Relaxed structures from a DFT study of these cases:
- a single Co adatom on bare cubic TaN(100), distorted
- a 2-atom Co cluster on bare cubic TaN(100), distorted
- a 3-atom Co cluster on bare cubic TaN(100), distorted
- a 4-atom Co cluster on bare cubic TaN(100), distorted
- a 5-atom Co cluster on bare cubic TaN(100), distorted
- a 6-atom Co cluster on bare cubic TaN(100), distorted

They can include metastable forms and reference structures, such as a clean host or a free molecule. Learned potentials proposed many of the starting structures, and made any amorphous part.

A slab (Co4N48Ta48, net moment 4.8 μB), relaxed in PBEsol with the first 32 atoms held:
100
Lattice="12.4087 0 0 0 12.4087 0 0 0 23.4" pbc="T T F"
N 0 0 2
N 3.102 0 2
N 6.204 0 2
N 9.307 0 2
Ta 1.551 1.551 2
Ta 4.653 1.551 2
Ta 7.755 1.551 2
Ta 10.858 1.551 2
N 0 3.102 2
N 3.102 3.102 2
N 6.204 3.102 2
N 9.307 3.102 2
Ta 1.551 4.653 2
Ta 4.653 4.653 2
Ta 7.755 4.653 2
Ta 10.858 4.653 2
N 0 6.204 2
N 3.102 6.204 2
N 6.204 6.204 2
N 9.307 6.204 2
Ta 1.551 7.755 2
Ta 4.653 7.755 2
Ta 7.755 7.755 2
Ta 10.858 7.755 2
N 0 9.306 2
N 3.102 9.306 2
N 6.204 9.306 2
N 9.307 9.306 2
Ta 1.551 10.858 2
Ta 4.653 10.858 2
Ta 7.755 10.858 2
Ta 10.858 10.858 2
Ta 2.94 0.002 4.143
Ta 9.152 0.002 4.136
N 4.632 1.38 4.113
N 10.855 1.373 4.116
N 1.573 1.723 4.112
N 7.758 1.729 4.116
Ta 3.264 3.101 4.144
Ta 9.461 3.101 4.137
N 1.56 4.479 4.111
N 7.778 4.487 4.143
N 4.635 4.829 4.103
N 10.855 4.809 4.131
Ta 2.939 6.202 4.137
Ta 9.143 6.23 4.109
N 4.65 7.578 4.104
N 1.553 7.933 4.104
Ta 3.264 9.31 4.138
Ta 9.47 9.281 4.109
N 1.568 10.682 4.103
N 7.758 10.702 4.131
N 4.644 11.032 4.11
N 10.835 11.024 4.142
Ta 6.318 0.006 4.205
Ta 6.085 3.108 4.188
Ta 12.295 3.096 4.205
Ta 0.108 6.213 4.199
Ta 6.349 6.196 4.212
N 10.861 7.604 4.156
N 7.751 7.907 4.156
Ta 6.096 9.299 4.2
Ta 12.265 9.315 4.215
Ta 0.12 12.404 4.188
Ta 1.487 1.542 6.198
Ta 7.679 1.508 6.199
Ta 4.717 1.562 6.198
Ta 10.935 1.594 6.2
Ta 1.493 4.639 6.195
Ta 4.692 4.635 6.187
N 9.376 6.174 6.155
Ta 1.523 7.735 6.193
Ta 4.68 7.777 6.193
N 9.238 9.336 6.155
Ta 1.512 10.872 6.188
Ta 4.712 10.868 6.195
Ta 10.938 4.563 6.258
Ta 7.658 4.694 6.302
Ta 10.955 10.815 6.302
Ta 7.675 10.947 6.258
N 3.093 0.01 6.423
N 9.31 0.031 6.363
N 3.112 3.092 6.426
N 9.303 3.071 6.364
N 3.078 6.189 6.419
N 3.126 9.322 6.422
N 0.017 6.19 6.513
N 6.096 6.189 6.547
Ta 7.612 7.713 6.479
Ta 11.001 7.799 6.48
N 6.188 9.321 6.515
N 6.218 3.108 6.582
N 0.107 9.321 6.552
N 12.396 12.403 6.58
N 6.155 0.022 6.65
N 0.048 3.079 6.653
Co 9.188 6.227 7.914
Co 9.424 9.282 7.915
Co 10.445 7.689 9.076
Co 8.166 7.82 9.076

A slab (Co4N48Ta48, net moment 6.1 μB), relaxed in r2SCAN+rVV10 with the first 32 atoms held:
100
Lattice="12.4087 0 0 0 12.4087 0 0 0 23.4" pbc="T T F"
N 0 0 2
N 3.102 0 2
N 6.204 0 2
N 9.307 0 2
Ta 1.551 1.551 2
Ta 4.653 1.551 2
Ta 7.755 1.551 2
Ta 10.858 1.551 2
N 0 3.102 2
N 3.102 3.102 2
N 6.204 3.102 2
N 9.307 3.102 2
Ta 1.551 4.653 2
Ta 4.653 4.653 2
Ta 7.755 4.653 2
Ta 10.858 4.653 2
N 0 6.204 2
N 3.102 6.204 2
N 6.204 6.204 2
N 9.307 6.204 2
Ta 1.551 7.755 2
Ta 4.653 7.755 2
Ta 7.755 7.755 2
Ta 10.858 7.755 2
N 0 9.306 2
N 3.102 9.306 2
N 6.204 9.306 2
N 9.307 9.306 2
Ta 1.551 10.858 2
Ta 4.653 10.858 2
Ta 7.755 10.858 2
Ta 10.858 10.858 2
Ta 2.905 0.022 4.137
Ta 9.131 0.008 4.117
N 7.759 1.729 4.114
N 1.532 1.755 4.093
Ta 3.286 3.086 4.13
Ta 9.48 3.156 4.103
N 1.598 4.477 4.124
N 4.638 4.833 4.113
N 10.886 4.85 4.149
Ta 6.427 6.198 4.094
N 4.707 7.563 4.098
N 10.902 7.591 4.109
N 1.553 7.951 4.113
Ta 9.48 9.292 4.128
N 1.617 10.683 4.145
N 7.789 10.671 4.146
N 4.587 11.042 4.115
N 10.822 11.047 4.123
Ta 0.105 0.004 4.213
N 4.653 1.362 4.156
N 10.819 1.399 4.165
Ta 6.069 3.111 4.242
N 7.775 4.495 4.2
Ta 0.159 6.199 4.216
Ta 2.954 6.231 4.156
Ta 9.158 6.198 4.153
N 7.774 7.927 4.155
Ta 3.285 9.277 4.173
Ta 6.083 9.301 4.216
Ta 12.314 9.336 4.218
Ta 6.317 12.395 4.24
Ta 12.258 3.117 4.267
Ta 7.66 1.349 6.234
Ta 1.514 1.53 6.184
Ta 4.69 1.488 6.231
N 9.204 3.003 6.199
Ta 1.513 4.713 6.208
N 6.14 6.24 6.213
Ta 1.5 7.829 6.213
Ta 4.629 7.812 6.236
Ta 11.011 7.912 6.231
Ta 4.729 10.796 6.208
Ta 10.959 10.818 6.223
Ta 1.48 10.861 6.232
Ta 7.655 10.867 6.222
Ta 10.99 1.702 6.334
Ta 4.738 4.538 6.265
Ta 10.997 4.651 6.347
N 9.467 6.327 6.252
N 3.128 3.074 6.421
N 3.095 6.212 6.393
Ta 7.775 7.742 6.385
N 9.323 9.331 6.402
N 3.081 12.391 6.431
N 9.302 12.359 6.363
Ta 7.556 4.444 6.498
N 3.093 9.347 6.506
N 12.369 0.043 6.603
N 6.178 2.912 6.555
N 0.164 3.131 6.622
N 0.01 6.254 6.584
N 6.237 9.267 6.566
N 6.127 12.337 6.724
N 0.071 9.369 6.807
Co 9.516 3.504 8.005
Co 8.897 5.959 8.041
Co 6.482 6.137 8.063
Co 7.645 4.444 9.112

A slab (Co4N48Ta48, net moment 4.3 μB), relaxed in RPBE with the first 32 atoms held:
100
Lattice="12.4087 0 0 0 12.4087 0 0 0 23.4" pbc="T T F"
N 0 0 2
N 3.102 0 2
N 6.204 0 2
N 9.307 0 2
Ta 1.551 1.551 2
Ta 4.653 1.551 2
Ta 7.755 1.551 2
Ta 10.858 1.551 2
N 0 3.102 2
N 3.102 3.102 2
N 6.204 3.102 2
N 9.307 3.102 2
Ta 1.551 4.653 2
Ta 4.653 4.653 2
Ta 7.755 4.653 2
Ta 10.858 4.653 2
N 0 6.204 2
N 3.102 6.204 2
N 6.204 6.204 2
N 9.307 6.204 2
Ta 1.551 7.755 2
Ta 4.653 7.755 2
Ta 7.755 7.755 2
Ta 10.858 7.755 2
N 0 9.306 2
N 3.102 9.306 2
N 6.204 9.306 2
N 9.307 9.306 2
Ta 1.551 10.858 2
Ta 4.653 10.858 2
Ta 7.755 10.858 2
Ta 10.858 10.858 2
Ta 9.453 3.141 4.142
N 4.681 4.818 4.144
Ta 6.378 6.227 4.13
Ta 0.11 0.006 4.235
N 4.636 1.381 4.167
N 10.828 1.401 4.203
N 1.551 1.724 4.158
N 7.774 1.708 4.172
Ta 3.236 3.1 4.232
N 1.539 4.474 4.153
N 7.748 4.518 4.236
N 10.885 4.816 4.207
Ta 0.134 6.206 4.249
Ta 2.965 6.19 4.207
Ta 9.179 6.192 4.18
N 4.646 7.58 4.177
N 10.877 7.602 4.176
N 1.59 7.911 4.156
N 7.792 7.915 4.214
Ta 3.269 9.299 4.207
Ta 9.457 9.305 4.192
N 1.584 10.696 4.157
N 7.765 10.687 4.167
N 4.64 11.017 4.174
N 10.854 11.021 4.171
Ta 2.941 12.407 4.185
Ta 9.167 12.403 4.175
Ta 6.089 3.097 4.256
Ta 12.269 3.096 4.317
Ta 6.103 9.28 4.292
Ta 12.328 9.316 4.251
Ta 6.313 12.401 4.259
Ta 7.656 1.423 6.338
Ta 4.678 1.511 6.3
Ta 1.527 1.555 6.295
N 9.236 3.025 6.292
Ta 1.552 4.628 6.293
Ta 4.586 4.565 6.307
N 6.149 6.163 6.307
N 9.412 6.285 6.325
Ta 1.498 7.82 6.303
Ta 11.003 7.874 6.345
Ta 1.484 10.814 6.311
Ta 4.717 10.835 6.312
Ta 10.966 10.79 6.317
Ta 7.671 10.916 6.308
Ta 10.951 1.643 6.408
Ta 10.993 4.647 6.443
Ta 4.723 7.811 6.361
Ta 7.778 7.836 6.449
N 3.099 6.221 6.506
N 9.327 9.344 6.538
N 3.079 12.378 6.534
N 9.316 12.392 6.467
N 6.144 3.017 6.621
Ta 7.612 4.5 6.621
N 3.122 9.316 6.592
N 12.397 0.015 6.686
N 3.097 3.044 6.665
N 0.037 6.216 6.656
N 6.237 9.345 6.72
N 0.105 3.099 6.761
N 6.14 12.377 6.874
N 0.062 9.339 6.98
Co 9.446 3.469 8.103
Co 6.602 6.295 8.123
Co 9.037 5.933 8.177
Co 7.661 4.506 9.259

A slab (Co5N48Ta48, net moment 5.7 μB), relaxed in PBEsol with the first 32 atoms held:
101
Lattice="12.4087 0 0 0 12.4087 0 0 0 23.4" pbc="T T F"
N 0 0 2
N 3.102 0 2
N 6.204 0 2
N 9.307 0 2
Ta 1.551 1.551 2
Ta 4.653 1.551 2
Ta 7.755 1.551 2
Ta 10.858 1.551 2
N 0 3.102 2
N 3.102 3.102 2
N 6.204 3.102 2
N 9.307 3.102 2
Ta 1.551 4.653 2
Ta 4.653 4.653 2
Ta 7.755 4.653 2
Ta 10.858 4.653 2
N 0 6.204 2
N 3.102 6.204 2
N 6.204 6.204 2
N 9.307 6.204 2
Ta 1.551 7.755 2
Ta 4.653 7.755 2
Ta 7.755 7.755 2
Ta 10.858 7.755 2
N 0 9.306 2
N 3.102 9.306 2
N 6.204 9.306 2
N 9.307 9.306 2
Ta 1.551 10.858 2
Ta 4.653 10.858 2
Ta 7.755 10.858 2
Ta 10.858 10.858 2
N 4.66 1.392 4.111
N 10.859 1.379 4.115
N 1.545 1.72 4.114
N 7.742 1.715 4.121
Ta 12.255 3.102 4.146
N 1.527 4.484 4.141
N 7.75 4.493 4.116
N 4.669 4.82 4.111
N 10.869 4.817 4.128
Ta 0.158 6.202 4.119
N 4.659 7.594 4.144
N 10.874 7.601 4.138
N 1.563 7.922 4.062
N 7.753 7.925 4.119
Ta 3.283 9.319 4.085
N 1.557 10.7 4.137
N 7.748 10.691 4.121
N 10.87 11.023 4.124
Ta 0.147 0.001 4.156
Ta 9.183 -0.001 4.193
Ta 3.212 3.119 4.207
Ta 6.06 3.102 4.151
Ta 9.427 3.101 4.189
Ta 2.973 6.185 4.159
Ta 6.351 6.211 4.156
Ta 9.202 6.215 4.203
Ta 6.046 9.311 4.152
Ta 9.436 9.307 4.196
Ta 12.267 9.317 4.154
N 4.666 11.022 4.171
Ta 2.973 12.402 4.205
Ta 6.345 12.405 4.151
Ta 1.589 1.525 6.207
Ta 7.808 1.524 6.216
Ta 4.596 1.593 6.202
Ta 10.789 1.56 6.204
Ta 4.648 4.567 6.212
Ta 10.771 4.583 6.233
Ta 7.803 4.669 6.206
Ta 1.58 7.742 6.215
Ta 7.842 7.707 6.218
N 3.07 9.349 6.187
Ta 7.832 10.905 6.223
Ta 10.767 10.877 6.227
Ta 1.623 4.679 6.318
N 12.308 6.128 6.26
Ta 10.762 7.78 6.284
N 6.315 9.307 6.326
Ta 1.558 10.949 6.294
N 6.205 0.025 6.423
N 12.396 3.087 6.406
N 6.224 6.178 6.432
Ta 4.663 7.687 6.355
N 12.345 9.37 6.394
Ta 4.58 10.956 6.359
N 12.377 0.037 6.455
N 6.221 3.079 6.454
N 3.188 6.14 6.499
N 9.315 0.033 6.646
N 3.109 0.05 6.591
N 3.073 3.101 6.594
N 9.26 3.078 6.609
N 9.328 6.165 6.591
N 9.277 9.324 6.586
Co 0.385 6.504 7.992
Co 3.093 9.155 8.014
Co 5.451 9.347 7.97
Co 0.633 8.892 8.081
Co 2.684 6.873 8.204

A slab (Co5N48Ta48, net moment 6.1 μB), relaxed in PBEsol with the first 32 atoms held:
101
Lattice="12.4087 0 0 0 12.4087 0 0 0 23.4" pbc="T T F"
N 0 0 2
N 3.102 0 2
N 6.204 0 2
N 9.307 0 2
Ta 1.551 1.551 2
Ta 4.653 1.551 2
Ta 7.755 1.551 2
Ta 10.858 1.551 2
N 0 3.102 2
N 3.102 3.102 2
N 6.204 3.102 2
N 9.307 3.102 2
Ta 1.551 4.653 2
Ta 4.653 4.653 2
Ta 7.755 4.653 2
Ta 10.858 4.653 2
N 0 6.204 2
N 3.102 6.204 2
N 6.204 6.204 2
N 9.307 6.204 2
Ta 1.551 7.755 2
Ta 4.653 7.755 2
Ta 7.755 7.755 2
Ta 10.858 7.755 2
N 0 9.306 2
N 3.102 9.306 2
N 6.204 9.306 2
N 9.307 9.306 2
Ta 1.551 10.858 2
Ta 4.653 10.858 2
Ta 7.755 10.858 2
Ta 10.858 10.858 2
Ta 9.149 0 4.115
N 4.655 1.378 4.112
N 10.859 1.395 4.109
N 1.542 1.711 4.142
N 7.763 1.716 4.146
Ta 9.459 3.122 4.117
Ta 12.253 3.122 4.115
N 1.559 4.487 4.122
N 7.752 4.493 4.125
N 4.648 4.811 4.113
N 4.646 7.598 4.12
N 10.856 7.584 4.106
N 1.564 7.923 4.111
N 7.761 7.924 4.106
N 1.547 10.685 4.124
N 7.77 10.688 4.128
N 4.656 11.028 4.108
N 10.856 11.012 4.147
Ta 0.153 12.401 4.118
Ta 6.346 0.002 4.197
Ta 3.235 3.091 4.174
Ta 6.081 3.091 4.189
N 10.854 4.825 4.168
Ta 0.127 6.193 4.198
Ta 2.962 6.203 4.165
Ta 6.33 6.207 4.191
Ta 9.175 6.198 4.165
Ta 3.247 9.312 4.161
Ta 6.079 9.313 4.181
Ta 9.463 9.306 4.158
Ta 12.272 9.308 4.195
Ta 2.958 12.406 4.184
Ta 4.672 1.545 6.203
N 9.2 3.169 6.246
Ta 1.56 4.731 6.233
Ta 4.678 4.662 6.202
Ta 7.679 4.729 6.232
Ta 1.514 7.732 6.201
Ta 7.713 7.718 6.197
Ta 4.69 7.757 6.215
Ta 10.897 7.772 6.194
Ta 1.602 10.874 6.243
Ta 4.671 10.86 6.201
Ta 7.673 10.89 6.246
Ta 1.628 1.508 6.316
Ta 7.679 1.507 6.319
Ta 10.857 1.563 6.271
N 0.106 3.145 6.255
Ta 10.892 10.77 6.307
N 9.278 12.339 6.258
N 0.035 12.36 6.272
Ta 10.883 4.676 6.356
N 9.287 9.284 6.432
N 3.124 3.119 6.47
N 6.195 3.108 6.522
N 3.123 6.235 6.505
N 9.301 6.22 6.463
N 0.044 9.292 6.53
N 3.121 9.284 6.485
N 3.147 12.39 6.527
N 6.162 6.229 6.611
N 12.401 6.217 6.56
N 6.201 9.298 6.556
N 6.157 12.398 6.585
Co 9.62 0.346 8.045
Co 9.674 2.827 8.027
Co 12.087 2.799 8.042
Co 12.103 0.344 8.059
Co 10.852 1.571 9.506

A slab (Co5N48Ta48, net moment 4.7 μB), relaxed in PBEsol with the first 32 atoms held:
101
Lattice="12.4087 0 0 0 12.4087 0 0 0 23.4" pbc="T T F"
N 0 0 2
N 3.102 0 2
N 6.204 0 2
N 9.307 0 2
Ta 1.551 1.551 2
Ta 4.653 1.551 2
Ta 7.755 1.551 2
Ta 10.858 1.551 2
N 0 3.102 2
N 3.102 3.102 2
N 6.204 3.102 2
N 9.307 3.102 2
Ta 1.551 4.653 2
Ta 4.653 4.653 2
Ta 7.755 4.653 2
Ta 10.858 4.653 2
N 0 6.204 2
N 3.102 6.204 2
N 6.204 6.204 2
N 9.307 6.204 2
Ta 1.551 7.755 2
Ta 4.653 7.755 2
Ta 7.755 7.755 2
Ta 10.858 7.755 2
N 0 9.306 2
N 3.102 9.306 2
N 6.204 9.306 2
N 9.307 9.306 2
Ta 1.551 10.858 2
Ta 4.653 10.858 2
Ta 7.755 10.858 2
Ta 10.858 10.858 2
Ta 0.179 0.011 4.118
N 4.675 1.389 4.123
N 10.86 1.385 4.118
N 7.762 1.722 4.111
N 1.566 4.479 4.105
N 7.773 4.486 4.11
N 4.638 4.828 4.111
N 10.844 4.823 4.114
Ta 2.943 6.21 4.142
Ta 9.157 6.203 4.15
N 4.631 7.593 4.137
N 10.854 7.586 4.114
N 1.556 7.92 4.12
N 7.766 7.927 4.103
Ta 3.275 9.339 4.106
N 7.758 10.684 4.103
N 10.868 11.029 4.109
Ta 2.941 12.4 4.121
Ta 9.17 0.004 4.162
N 1.565 1.717 4.156
Ta 3.262 3.091 4.154
Ta 6.086 3.111 4.197
Ta 9.46 3.101 4.165
Ta 12.284 3.1 4.189
Ta 0.124 6.2 4.193
Ta 6.324 6.209 4.18
Ta 6.053 9.302 4.198
Ta 9.455 9.307 4.16
Ta 12.294 9.312 4.198
N 1.553 10.711 4.169
N 4.667 11.02 4.151
Ta 6.327 12.404 4.195
Ta 7.732 1.554 6.198
Ta 10.869 1.612 6.23
Ta 4.717 4.612 6.199
Ta 10.885 4.633 6.2
Ta 1.473 4.718 6.193
Ta 7.71 4.662 6.197
Ta 1.48 7.673 6.242
Ta 7.731 7.723 6.188
Ta 10.887 7.762 6.198
N 3.036 9.252 6.168
Ta 10.834 10.795 6.219
Ta 7.763 10.872 6.193
N 3.194 12.399 6.179
N 12.321 0.013 6.261
Ta 4.714 1.611 6.262
Ta 4.744 7.78 6.299
N 9.309 0.015 6.447
Ta 1.55 1.685 6.356
N 3.106 3.173 6.413
N 3.108 6.186 6.381
N 6.24 0.012 6.509
N 9.292 3.123 6.49
N 9.3 6.191 6.457
N 6.316 9.289 6.506
N 9.302 9.269 6.486
N 12.376 9.259 6.502
Ta 1.438 10.764 6.523
Ta 4.798 10.824 6.471
N 0.002 3.145 6.55
N 6.249 3.114 6.613
N 6.193 6.2 6.575
N 12.346 6.19 6.609
Co 2.85 0.179 7.934
Co 3.33 9.355 7.929
Co 0.483 0.048 7.993
Co 1.924 10.87 9.012
Co 4.225 11.083 8.975

A slab (Co5N48Ta48, net moment 4.3 μB), relaxed in PBEsol with the first 32 atoms held:
101
Lattice="12.4087 0 0 0 12.4087 0 0 0 23.4" pbc="T T F"
N 0 0 2
N 3.102 0 2
N 6.204 0 2
N 9.307 0 2
Ta 1.551 1.551 2
Ta 4.653 1.551 2
Ta 7.755 1.551 2
Ta 10.858 1.551 2
N 0 3.102 2
N 3.102 3.102 2
N 6.204 3.102 2
N 9.307 3.102 2
Ta 1.551 4.653 2
Ta 4.653 4.653 2
Ta 7.755 4.653 2
Ta 10.858 4.653 2
N 0 6.204 2
N 3.102 6.204 2
N 6.204 6.204 2
N 9.307 6.204 2
Ta 1.551 7.755 2
Ta 4.653 7.755 2
Ta 7.755 7.755 2
Ta 10.858 7.755 2
N 0 9.306 2
N 3.102 9.306 2
N 6.204 9.306 2
N 9.307 9.306 2
Ta 1.551 10.858 2
Ta 4.653 10.858 2
Ta 7.755 10.858 2
Ta 10.858 10.858 2
Ta 9.151 -0.001 4.148
N 4.654 1.384 4.114
N 10.833 1.388 4.136
N 1.57 1.722 4.117
N 7.771 1.719 4.113
Ta 9.474 3.131 4.123
N 1.558 4.481 4.106
N 4.682 4.826 4.11
N 10.882 4.82 4.136
Ta 6.396 6.205 4.105
Ta 9.153 6.198 4.12
N 4.67 7.591 4.119
N 10.883 7.587 4.128
N 1.564 7.927 4.11
N 7.777 7.927 4.139
N 1.56 10.694 4.11
N 7.775 10.681 4.112
N 4.653 11.023 4.116
N 10.846 11.03 4.112
Ta 0.11 0.01 4.196
Ta 2.964 0 4.159
Ta 6.335 -0.001 4.195
Ta 3.255 3.107 4.163
Ta 6.087 3.106 4.183
Ta 12.272 3.096 4.191
N 7.766 4.496 4.165
Ta 0.14 6.206 4.18
Ta 2.987 6.208 4.178
Ta 3.256 9.307 4.153
Ta 6.083 9.306 4.18
Ta 9.48 9.291 4.159
Ta 12.275 9.31 4.184
Ta 1.541 1.514 6.201
Ta 4.667 1.548 6.198
Ta 7.671 1.454 6.22
N 9.263 2.985 6.239
Ta 4.607 4.604 6.216
Ta 1.58 4.668 6.195
N 9.399 6.185 6.189
Ta 1.571 7.747 6.196
Ta 4.66 7.806 6.233
Ta 1.523 10.897 6.198
Ta 4.667 10.856 6.201
Ta 7.669 10.939 6.208
Ta 10.942 10.856 6.217
Ta 10.961 1.596 6.262
Ta 11.021 4.674 6.319
N 6.107 6.197 6.253
Ta 7.713 7.835 6.335
Ta 10.989 7.778 6.316
N 9.311 0.005 6.41
N 9.299 9.429 6.385
N 0.115 3.095 6.509
N 3.092 3.065 6.5
N 6.164 3.058 6.477
Ta 7.662 4.555 6.479
N 0.06 6.218 6.535
N 3.119 6.215 6.491
N 0.079 9.329 6.529
N 3.095 9.332 6.485
N 6.192 9.351 6.487
N 3.103 12.403 6.499
N 0.011 0.012 6.602
N 6.13 12.398 6.625
Co 9.505 3.623 7.913
Co 9.132 6.133 8.024
Co 6.717 6.303 7.97
Co 9.37 8.475 8.01
Co 7.809 4.625 9.051

A slab (Co5N48Ta48, net moment 6.1 μB), relaxed in PBEsol with the first 32 atoms held:
101
Lattice="12.4087 0 0 0 12.4087 0 0 0 23.4" pbc="T T F"
N 0 0 2
N 3.102 0 2
N 6.204 0 2
N 9.307 0 2
Ta 1.551 1.551 2
Ta 4.653 1.551 2
Ta 7.755 1.551 2
Ta 10.858 1.551 2
N 0 3.102 2
N 3.102 3.102 2
N 6.204 3.102 2
N 9.307 3.102 2
Ta 1.551 4.653 2
Ta 4.653 4.653 2
Ta 7.755 4.653 2
Ta 10.858 4.653 2
N 0 6.204 2
N 3.102 6.204 2
N 6.204 6.204 2
N 9.307 6.204 2
Ta 1.551 7.755 2
Ta 4.653 7.755 2
Ta 7.755 7.755 2
Ta 10.858 7.755 2
N 0 9.306 2
N 3.102 9.306 2
N 6.204 9.306 2
N 9.307 9.306 2
Ta 1.551 10.858 2
Ta 4.653 10.858 2
Ta 7.755 10.858 2
Ta 10.858 10.858 2
Ta 0.16 0.028 4.11
Ta 2.948 0.024 4.113
N 4.659 1.389 4.123
N 10.844 1.383 4.117
N 7.764 1.709 4.112
N 1.55 4.483 4.105
N 7.763 4.495 4.125
N 4.645 4.825 4.107
N 10.846 4.823 4.111
N 4.633 7.589 4.126
N 10.855 7.58 4.12
N 1.555 7.915 4.143
N 7.756 7.93 4.103
Ta 3.264 9.312 4.112
Ta 12.253 9.296 4.119
N 1.546 10.702 4.104
N 7.756 10.679 4.109
N 4.646 11.027 4.146
N 10.872 11.022 4.137
N 1.559 1.731 4.173
Ta 3.238 3.096 4.159
Ta 6.081 3.105 4.196
Ta 9.45 3.102 4.158
Ta 12.281 3.09 4.204
Ta 0.133 6.21 4.21
Ta 2.939 6.206 4.154
Ta 6.324 6.214 4.19
Ta 9.158 6.21 4.163
Ta 6.062 9.312 4.197
Ta 9.457 9.306 4.174
Ta 6.326 12.395 4.199
Ta 9.172 12.393 4.174
N 3.208 0.067 6.235
Ta 4.729 1.631 6.23
Ta 7.718 1.553 6.2
Ta 10.857 1.636 6.229
Ta 4.712 4.621 6.196
Ta 10.896 4.637 6.2
Ta 1.5 4.689 6.196
Ta 7.709 4.657 6.219
Ta 7.727 7.743 6.196
Ta 4.746 7.784 6.24
Ta 10.829 7.751 6.234
Ta 7.724 10.86 6.198
N 12.301 0.048 6.25
Ta 1.501 7.67 6.302
N 3.133 9.234 6.251
N 12.368 9.258 6.277
Ta 4.744 10.815 6.316
Ta 10.782 10.818 6.311
Ta 1.542 10.879 6.264
Ta 1.514 1.582 6.361
N 3.105 3.126 6.44
N 3.119 6.188 6.422
N 6.206 0.008 6.538
N 9.283 0.016 6.462
N 9.285 3.132 6.488
N 9.283 6.18 6.485
N 9.27 9.285 6.491
N 0.01 3.121 6.565
N 6.249 3.125 6.621
N 6.205 6.195 6.583
N 12.36 6.19 6.565
N 6.258 9.294 6.588
Co 2.795 9.689 8.032
Co 0.313 12.114 8.041
Co 2.716 12.166 8.014
Co 0.311 9.676 8.059
Co 1.562 10.899 9.499

A slab (Co5N48Ta48, net moment 8.1 μB), relaxed in r2SCAN+rVV10 with the first 32 atoms held:
101
Lattice="12.4087 0 0 0 12.4087 0 0 0 23.4" pbc="T T F"
N 0 0 2
N 3.102 0 2
N 6.204 0 2
N 9.307 0 2
Ta 1.551 1.551 2
Ta 4.653 1.551 2
Ta 7.755 1.551 2
Ta 10.858 1.551 2
N 0 3.102 2
N 3.102 3.102 2
N 6.204 3.102 2
N 9.307 3.102 2
Ta 1.551 4.653 2
Ta 4.653 4.653 2
Ta 7.755 4.653 2
Ta 10.858 4.653 2
N 0 6.204 2
N 3.102 6.204 2
N 6.204 6.204 2
N 9.307 6.204 2
Ta 1.551 7.755 2
Ta 4.653 7.755 2
Ta 7.755 7.755 2
Ta 10.858 7.755 2
N 0 9.306 2
N 3.102 9.306 2
N 6.204 9.306 2
N 9.307 9.306 2
Ta 1.551 10.858 2
Ta 4.653 10.858 2
Ta 7.755 10.858 2
Ta 10.858 10.858 2
Ta 0.199 0.005 4.11
Ta 2.93 0.009 4.144
Ta 9.141 0.033 4.141
N 4.672 1.391 4.129
N 10.879 1.37 4.092
N 7.755 1.754 4.106
Ta 3.273 3.098 4.133
N 1.573 4.476 4.14
N 7.791 4.483 4.147
N 10.818 4.836 4.117
N 4.633 4.851 4.118
Ta 2.927 6.217 4.117
Ta 9.124 6.216 4.128
N 4.642 7.603 4.149
N 1.56 7.938 4.139
N 7.76 7.957 4.101
Ta 3.295 9.341 4.092
Ta 9.5 9.301 4.128
N 1.58 10.701 4.15
N 7.798 10.693 4.144
N 10.837 11.048 4.118
N 4.663 11.05 4.145
Ta 6.334 0.001 4.229
N 1.564 1.732 4.17
Ta 6.084 3.125 4.242
Ta 9.477 3.089 4.158
Ta 12.28 3.096 4.227
Ta 6.329 6.219 4.219
N 10.859 7.575 4.156
Ta 12.291 9.319 4.244
Ta 0.127 6.204 4.252
Ta 6.066 9.331 4.263
N 3.2 0.022 6.206
Ta 7.698 1.561 6.198
Ta 10.863 1.666 6.226
Ta 4.743 4.587 6.215
Ta 10.944 4.646 6.211
Ta 1.465 4.72 6.221
Ta 7.689 4.651 6.23
Ta 7.715 7.707 6.193
Ta 10.919 7.75 6.23
N 3.042 9.325 6.177
Ta 7.702 10.889 6.221
N 12.324 0.083 6.26
Ta 4.77 1.631 6.268
N 3.124 6.17 6.344
Ta 1.498 7.644 6.3
Ta 4.777 7.816 6.331
Ta 10.968 10.776 6.258
N 9.296 0.008 6.369
Ta 1.534 1.627 6.397
N 3.111 3.139 6.389
N 9.302 6.197 6.428
N 9.342 9.297 6.409
Ta 1.386 10.761 6.45
Ta 4.79 10.754 6.427
N 9.297 3.147 6.47
N 6.207 0.009 6.569
N 0.035 3.137 6.607
N 6.176 6.205 6.629
N 0.004 9.185 6.555
N 6.373 9.273 6.623
N 6.274 3.124 6.728
N 12.36 6.198 6.72
Co 2.697 0.033 8.004
Co 3.235 9.197 8.034
Co 0.309 12.36 8.111
Co 1.763 10.717 9.064
Co 4.165 10.962 9.08
